Relaxed structures: Fd-3m PrMg2(100) on Fm-3m TiN(100)

1 cell of PrMg2(100) on 4 of TiN(100), with [01-1] along [011]; the film is strained by −2.6% and −2.6% in the plane and +1.8% along its normal. The learned potential PET-MAD placed the film on the substrate, for up to three pairs of terminations. DFT then relaxed up to 6 Å on each side of the interface, with the rest of the substrate held and the rest of the film rigid, and the same atoms of each slab alone.

The interface (12 Mg, 24 N, 6 Pr and 24 Ti atoms), relaxed in r2SCAN+rVV10:
66
Lattice="5.9858 0 0 0 5.9858 0 0 0 38.4" pbc="T T F"
N 0.001 0 7.061
N 2.994 0 7.061
N 0.001 2.993 7.061
N 2.994 2.993 7.061
Ti 1.496 1.494 7.243
Ti 4.489 1.494 7.243
Ti 1.496 4.487 7.243
Ti 4.489 4.487 7.243
N 1.496 1.495 9.224
N 4.489 1.495 9.224
Ti 2.991 2.991 9.244
Ti 5.984 2.991 9.244
N 1.496 4.488 9.224
N 4.489 4.488 9.224
Ti 2.991 5.984 9.244
Ti 5.984 5.984 9.244
Ti 1.494 1.496 11.324
Ti 4.487 1.496 11.324
Ti 1.494 4.489 11.324
Ti 4.487 4.489 11.324
N -0.001 2.992 11.354
N 2.992 2.992 11.354
N -0.001 5.984 11.354
N 2.992 5.984 11.354
N 1.494 1.496 13.433
N 4.49 1.496 13.433
N 1.493 4.489 13.432
N 4.491 4.489 13.432
Ti 2.992 0 13.467
Ti 5.985 0 13.471
Ti 2.992 2.991 13.468
Ti 5.985 2.991 13.471
N 2.992 0.001 15.55
N 5.985 0.003 15.585
Ti 1.5 1.497 15.551
Ti 4.484 1.498 15.551
N 2.992 2.993 15.55
N 5.985 2.991 15.585
Ti 1.484 4.49 15.556
Ti 4.5 4.489 15.556
Ti 2.992 2.999 17.545
Ti 2.992 5.982 17.544
Ti 0 0.056 17.619
Ti 0 2.939 17.619
N 1.495 4.49 17.666
N 4.491 4.49 17.666
N 1.52 1.497 17.759
N 4.465 1.497 17.76
Mg 1.545 4.492 19.782
Mg 4.447 4.492 19.781
Pr 3.001 1.499 20.386
Mg 0.006 0.013 21.802
Mg 0.006 2.99 21.804
Pr 2.999 4.495 22.898
Mg 1.512 1.502 23.959
Mg 4.488 1.502 23.96
Pr 0.008 4.495 25.109
Mg 3.001 0.007 26.214
Mg 3 2.999 26.212
Pr 0.008 1.501 27.272
Mg 1.501 4.496 28.417
Mg 4.495 4.496 28.41
Pr 2.999 1.505 29.558
Mg 0.001 0.027 30.653
Mg 0.002 2.98 30.652
Pr 2.997 4.494 31.445

The strained slab of Fd-3m PrMg2(100) alone (12 Mg and 6 Pr atoms), relaxed in r2SCAN+rVV10:
18
Lattice="5.9858 0 0 0 5.9858 0 0 0 25.6" pbc="T T F"
Mg 1.53 4.506 6.904
Mg 4.496 4.507 6.904
Pr 3.014 1.514 7.989
Mg 0.021 0.032 9.038
Mg 0.021 2.998 9.038
Pr 3.014 4.51 10.059
Mg 1.527 1.516 11.221
Mg 4.503 1.516 11.221
Pr 0.024 4.509 12.352
Mg 3.016 0.021 13.457
Mg 3.015 3.012 13.455
Pr 0.024 1.514 14.515
Mg 1.517 4.509 15.66
Mg 4.51 4.509 15.653
Pr 3.014 1.518 16.801
Mg 0.016 0.041 17.896
Mg 0.017 2.993 17.895
Pr 3.012 4.507 18.688

The interface (12 Mg, 24 N, 6 Pr and 24 Ti atoms), relaxed in r2SCAN+rVV10:
66
Lattice="5.9858 0 0 0 5.9858 0 0 0 38.4" pbc="T T F"
N 0.001 0 7.116
N 2.994 0 7.116
N 0.001 2.993 7.116
N 2.994 2.993 7.116
Ti 1.496 1.494 7.298
Ti 4.489 1.494 7.298
Ti 1.496 4.487 7.298
Ti 4.489 4.487 7.298
N 1.496 1.495 9.279
N 4.489 1.495 9.279
Ti 2.991 2.991 9.299
Ti 5.984 2.991 9.299
N 1.496 4.488 9.279
N 4.489 4.488 9.279
Ti 2.991 5.984 9.299
Ti 5.984 5.984 9.299
Ti 1.494 1.496 11.379
Ti 4.487 1.496 11.379
N -0.001 2.992 11.409
N 2.992 2.992 11.409
Ti 1.494 4.489 11.379
Ti 4.487 4.489 11.379
N -0.001 5.984 11.409
N 2.992 5.984 11.409
Ti 2.998 0.002 13.527
Ti 5.979 0.002 13.523
N 1.497 1.496 13.491
N 4.486 1.496 13.488
Ti 2.998 2.989 13.527
Ti 5.979 2.989 13.523
N 1.499 4.489 13.488
N 4.486 4.489 13.489
N 0.002 -0.001 15.599
N 2.991 0.003 15.647
Ti 1.5 1.496 15.627
Ti 4.487 1.497 15.61
N 0.003 2.993 15.599
N 2.991 2.99 15.647
Ti 1.515 4.489 15.61
Ti 4.466 4.489 15.603
Ti 5.965 3.053 17.592
Ti 5.965 5.925 17.592
Ti 3.001 0.026 17.705
N 1.477 1.496 17.735
Ti 3.001 2.966 17.705
N 1.508 4.489 17.743
N 4.516 1.496 17.798
N 4.479 4.489 17.787
Pr 0.434 1.497 20.054
Mg 1.636 4.49 20.079
Mg 4.602 4.49 20.109
Pr 3.123 1.498 21.555
Mg 0.114 3.048 22.752
Mg 0.114 5.933 22.752
Pr 3.117 4.49 23.597
Mg 1.616 1.497 24.866
Mg 4.609 1.497 24.87
Pr 0.12 4.492 25.977
Mg 3.113 0.004 27.083
Mg 3.11 2.99 27.085
Pr 0.115 1.498 28.248
Mg 1.624 4.49 29.277
Mg 4.599 4.488 29.273
Pr 3.116 1.495 30.37
Mg 0.119 0.001 31.406
Mg 0.121 2.996 31.406

The strained slab of Fd-3m PrMg2(100) alone (12 Mg and 6 Pr atoms), relaxed in r2SCAN+rVV10:
18
Lattice="5.9858 0 0 0 5.9858 0 0 0 25.6" pbc="T T F"
Pr 0.116 1.502 6.88
Mg 1.668 4.494 7.66
Mg 4.584 4.495 7.66
Pr 3.125 1.501 8.823
Mg 0.127 0.014 9.896
Mg 0.127 2.987 9.896
Pr 3.13 4.493 11.042
Mg 1.616 1.501 12.137
Mg 4.609 1.501 12.141
Pr 0.12 4.495 13.247
Mg 3.113 0.008 14.354
Mg 3.111 2.994 14.355
Pr 0.115 1.501 15.518
Mg 1.624 4.493 16.547
Mg 4.599 4.492 16.543
Pr 3.117 1.498 17.64
Mg 0.119 0.005 18.677
Mg 0.121 3 18.677

The interface (12 Mg, 24 N, 6 Pr and 24 Ti atoms), relaxed in r2SCAN+rVV10:
66
Lattice="5.9858 0 0 0 5.9858 0 0 0 38.4" pbc="T T F"
N 0.001 0 6.59
N 2.994 0 6.59
N 0.001 2.993 6.59
N 2.994 2.993 6.59
Ti 1.496 1.494 6.772
Ti 4.489 1.494 6.772
Ti 1.496 4.487 6.772
Ti 4.489 4.487 6.772
N 1.496 1.495 8.753
N 4.489 1.495 8.753
Ti 2.991 2.991 8.773
Ti 5.984 2.991 8.773
N 1.496 4.488 8.753
N 4.489 4.488 8.753
Ti 2.991 5.984 8.773
Ti 5.984 5.984 8.773
Ti 1.494 1.496 10.854
Ti 4.487 1.496 10.854
N -0.001 2.992 10.883
N 2.992 2.992 10.883
Ti 1.494 4.489 10.854
Ti 4.487 4.489 10.854
N -0.001 5.984 10.883
N 2.992 5.984 10.883
N 1.495 1.498 12.963
N 4.487 1.495 12.971
Ti 2.993 2.997 13.003
Ti 5.981 2.997 13.002
N 1.495 4.488 12.953
N 4.487 4.488 12.956
Ti 2.992 5.981 13.001
Ti 5.983 5.981 13.001
N 2.992 0.003 15.093
N 5.982 0.003 15.093
Ti 1.494 1.51 15.096
Ti 4.488 1.497 15.114
N 2.995 2.988 15.119
N 5.979 2.988 15.119
Ti 1.494 4.474 15.056
Ti 4.487 4.486 15.065
Ti 3.016 3.028 17.148
Ti 5.957 3.027 17.148
Ti 0.019 5.946 17.087
Ti 2.971 5.947 17.087
N 1.495 1.502 17.176
N 1.495 4.486 17.186
N 4.488 1.476 17.279
N 4.487 4.51 17.251
Mg 1.494 1.514 19.244
Pr 4.487 0.779 19.861
Mg 0.024 3.722 20.829
Mg 2.958 3.724 20.828
Pr 1.489 0.712 22.291
Mg 4.482 2.201 23.146
Mg 4.482 5.168 23.137
Pr 1.49 3.675 24.231
Mg 2.986 0.69 25.411
Mg 5.979 0.69 25.407
Pr 4.48 3.688 26.462
Mg 1.487 2.182 27.615
Mg 1.491 5.172 27.613
Pr 4.479 0.719 28.749
Mg 2.989 3.672 29.838
Mg 5.968 3.676 29.838
Pr 1.499 0.64 30.794
Mg 4.488 1.898 31.824

The strained slab of Fd-3m PrMg2(100) alone (12 Mg and 6 Pr atoms), relaxed in r2SCAN+rVV10:
18
Lattice="5.9858 0 0 0 5.9858 0 0 0 25.92" pbc="T T F"
Mg 1.494 1.924 6.508
Pr 4.484 0.716 7.597
Mg 2.983 3.738 8.485
Mg 5.984 3.737 8.484
Pr 1.49 0.759 9.592
Mg 4.481 2.229 10.733
Mg 4.482 5.237 10.729
Pr 1.49 3.743 11.866
Mg 2.985 0.741 12.965
Mg 5.978 0.741 12.961
Pr 4.48 3.74 14.017
Mg 1.487 2.233 15.17
Mg 1.49 5.223 15.168
Pr 4.478 0.77 16.304
Mg 2.988 3.723 17.392
Mg 5.968 3.727 17.393
Pr 1.498 0.691 18.348
Mg 4.487 1.949 19.379
